Relaxed structures: Cs2NbI6

In Cs2NbI6, a fraction x of the Cs atoms was replaced by Rb. Every composition used one cell of 9 atoms with 2 of these sites, and the atoms and the lattice relaxed.

Cs2NbI6 (Fm-3m), relaxed in LDA (GPAW):
{"group": "Fm-3m", "cell": {"a": 11.096}, "sites": [["Cs", "8c", 0.25, 0.25, 0.25], ["I", "24e", 0, 0, 0.2487], ["Nb", "4a", 0, 0, 0]]}

Cs2NbI6 (Fm-3m), relaxed in vdW-DF3-opt1 (Quantum ESPRESSO):
{"group": "Fm-3m", "cell": {"a": 11.307}, "sites": [["Cs", "8c", 0.25, 0.25, 0.25], ["I", "24e", 0, 0, 0.2469], ["Nb", "4a", 0, 0, 0]]}

Cs2NbI6 (Fm-3m), relaxed in WC (SIESTA):
{"group": "Fm-3m", "cell": {"a": 11.391}, "sites": [["Cs", "8c", 0.25, 0.25, 0.25], ["I", "24e", 0, 0, 0.2454], ["Nb", "4a", 0, 0, 0]]}

CsRbNbI6 (F-43m), relaxed in PBEsol (VASP):
{"group": "F-43m", "cell": {"a": 11.285}, "sites": [["Cs", "4d", 0.25, 0.25, 0.75], ["I", "24f", 0, 0, 0.2461], ["Nb", "4a", 0, 0, 0], ["Rb", "4c", 0.25, 0.25, 0.25]]}

CsRbNbI6 (F-43m), relaxed in LDA (GPAW):
{"group": "F-43m", "cell": {"a": 11.046}, "sites": [["Cs", "4c", 0.25, 0.25, 0.25], ["I", "24f", 0, 0, 0.2495], ["Nb", "4a", 0, 0, 0], ["Rb", "4d", 0.25, 0.25, 0.75]]}

CsRbNbI6 (F-43m), relaxed in vdW-DF3-opt1 (Quantum ESPRESSO):
{"group": "F-43m", "cell": {"a": 11.253}, "sites": [["Cs", "4c", 0.25, 0.25, 0.25], ["I", "24f", 0, 0, 0.2477], ["Nb", "4a", 0, 0, 0], ["Rb", "4d", 0.25, 0.25, 0.75]]}

CsRbNbI6 (F-43m), relaxed in WC (SIESTA):
{"group": "F-43m", "cell": {"a": 11.347}, "sites": [["Cs", "4d", 0.25, 0.25, 0.75], ["I", "24f", 0, 0, 0.2462], ["Nb", "4a", 0, 0, 0], ["Rb", "4c", 0.25, 0.25, 0.25]]}

Rb2NbI6 (Fm-3m), unstable to distortion according to a learned potential, relaxed in LDA (GPAW):
{"group": "Fm-3m", "cell": {"a": 10.993}, "sites": [["I", "24e", 0, 0, 0.2504], ["Nb", "4a", 0, 0, 0], ["Rb", "8c", 0.25, 0.25, 0.25]]}

Rb2NbI6 (Fm-3m), unstable to distortion according to a learned potential, relaxed in vdW-DF3-opt1 (Quantum ESPRESSO):
{"group": "Fm-3m", "cell": {"a": 11.197}, "sites": [["I", "24e", 0, 0, 0.2487], ["Nb", "4a", 0, 0, 0], ["Rb", "8c", 0.25, 0.25, 0.25]]}

Rb2NbI6 (Fm-3m), unstable to distortion according to a learned potential, relaxed in WC (SIESTA):
{"group": "Fm-3m", "cell": {"a": 11.297}, "sites": [["I", "24e", 0, 0, 0.2471], ["Nb", "4a", 0, 0, 0], ["Rb", "8c", 0.25, 0.25, 0.25]]}
